Relaxed structures: P6/mmm YSi2(11-20) on P63/mmc Ru(0001)

2 cells of YSi2(11-20) on 9 of Ru(0001), with [1-101] along [11-20]; the film is strained by +1.8% and −0.4% in the plane and −0.1% along its normal. The learned potential PET-MAD placed the film on the substrate, for up to three pairs of terminations. DFT then relaxed up to 6 Å on each side of the interface, with the rest of the substrate held and the rest of the film rigid, and the same atoms of each slab alone.

The interface (54 Ru, 24 Si and 12 Y atoms), relaxed in r2SCAN+rVV10:
90
Lattice="8.0975 0 0 -4.0488 7.0126 0 0 0 35.84" pbc="T T F"
Ru 0.001 1.557 6.516
Ru 2.7 1.557 6.516
Ru 5.399 1.557 6.516
Ru -1.349 3.895 6.516
Ru 1.35 3.895 6.516
Ru 4.05 3.895 6.516
Ru -2.698 6.232 6.516
Ru 0.001 6.232 6.516
Ru 2.7 6.232 6.516
Ru 1.35 0.779 8.568
Ru 4.049 0.779 8.568
Ru 6.748 0.779 8.568
Ru 0 3.117 8.568
Ru 2.699 3.117 8.568
Ru 5.399 3.117 8.568
Ru -1.349 5.455 8.568
Ru 1.35 5.455 8.568
Ru 4.049 5.455 8.568
Ru -0.001 1.557 10.719
Ru 2.699 1.557 10.719
Ru 5.398 1.557 10.719
Ru -1.35 3.895 10.719
Ru 1.349 3.895 10.719
Ru 4.048 3.895 10.719
Ru -2.7 6.232 10.719
Ru -0.001 6.232 10.719
Ru 2.699 6.232 10.719
Ru 1.364 0.778 12.865
Ru 4.07 0.768 12.869
Ru 6.768 0.772 12.866
Ru 0.02 3.103 12.877
Ru 2.714 3.108 12.864
Ru 5.424 3.102 12.871
Ru -1.327 5.433 12.871
Ru 1.375 5.439 12.863
Ru 4.072 5.443 12.855
Ru -2.682 6.235 14.924
Ru 0.006 1.589 15.005
Ru 2.702 1.563 14.961
Ru 5.402 1.552 14.994
Ru -1.306 3.868 15.001
Ru 1.331 3.871 14.999
Ru 4.062 3.899 14.97
Ru 0.016 6.219 14.956
Ru 2.723 6.225 14.968
Ru 2.73 3.12 17.049
Ru 1.397 5.45 17.044
Ru 4.097 5.457 17.014
Ru 1.384 0.739 17.058
Ru 4.027 0.734 17.076
Ru 6.749 0.734 17.062
Ru 5.376 3.117 17.059
Ru -1.369 5.458 17.052
Ru 0.033 3.121 18.097
Si 0.001 0.787 19.043
Si 2.146 1.957 19.026
Si -2.006 4.25 19.041
Si 0.064 5.548 19.014
Y 5.211 1.437 19.524
Y 3.002 4.841 19.503
Si 7.213 0.203 21.215
Si 3.076 2.516 21.203
Y 0.074 3.148 21.245
Si 5.151 3.778 21.223
Si 1.029 6.07 21.206
Y -1.945 6.655 21.216
Si 0.096 0.83 23.22
Si 2.108 1.96 23.231
Si -1.926 4.346 23.23
Si 0.084 5.475 23.226
Y 5.152 1.399 23.269
Y 3.135 4.908 23.269
Si 7.175 0.227 25.23
Si 3.144 2.577 25.227
Y 0.099 3.158 25.213
Si 5.151 3.733 25.23
Si 1.12 6.083 25.227
Y -1.925 6.664 25.213
Si 0.072 0.809 27.244
Si 2.148 2.003 27.241
Si -1.952 4.315 27.244
Si 0.123 5.509 27.241
Y 5.16 1.404 27.284
Y 3.136 4.91 27.284
Y 0.097 3.159 29.038
Y -1.928 6.665 29.038
Si 7.23 0.262 29.329
Si 3.089 2.543 29.322
Si 5.205 3.768 29.329
Si 1.065 6.05 29.322

The strained slab of P6/mmm YSi2(11-20) alone (24 Si and 12 Y atoms), relaxed in r2SCAN+rVV10:
36
Lattice="8.0975 0 0 -4.0488 7.0126 0 0 0 24" pbc="T T F"
Si 0.128 0.774 6.901
Si 2.163 2.076 6.901
Si -1.896 4.28 6.901
Si 0.138 5.583 6.901
Y 5.194 1.425 7.186
Y 3.169 4.931 7.186
Si 7.235 0.268 8.984
Si 3.152 2.58 8.985
Y 0.132 3.178 8.999
Si 5.211 3.775 8.984
Si 1.128 6.087 8.985
Y -1.892 6.684 8.999
Si 0.133 0.863 11.001
Y 5.192 1.423 11.011
Si 2.15 1.984 10.998
Si -1.892 4.37 11.001
Y 3.167 4.93 11.011
Si 0.126 5.491 10.998
Si 7.207 0.247 12.998
Si 3.175 2.597 12.994
Y 0.131 3.178 12.98
Si 5.182 3.754 12.998
Si 1.151 6.103 12.994
Y -1.894 6.684 12.98
Si 0.104 0.829 15.011
Si 2.179 2.023 15.009
Si -1.921 4.335 15.011
Si 0.155 5.529 15.009
Y 5.192 1.424 15.051
Y 3.168 4.93 15.051
Y 0.128 3.179 16.806
Y -1.896 6.685 16.806
Si 7.261 0.282 17.097
Si 3.121 2.564 17.089
Si 5.237 3.788 17.097
Si 1.096 6.07 17.089
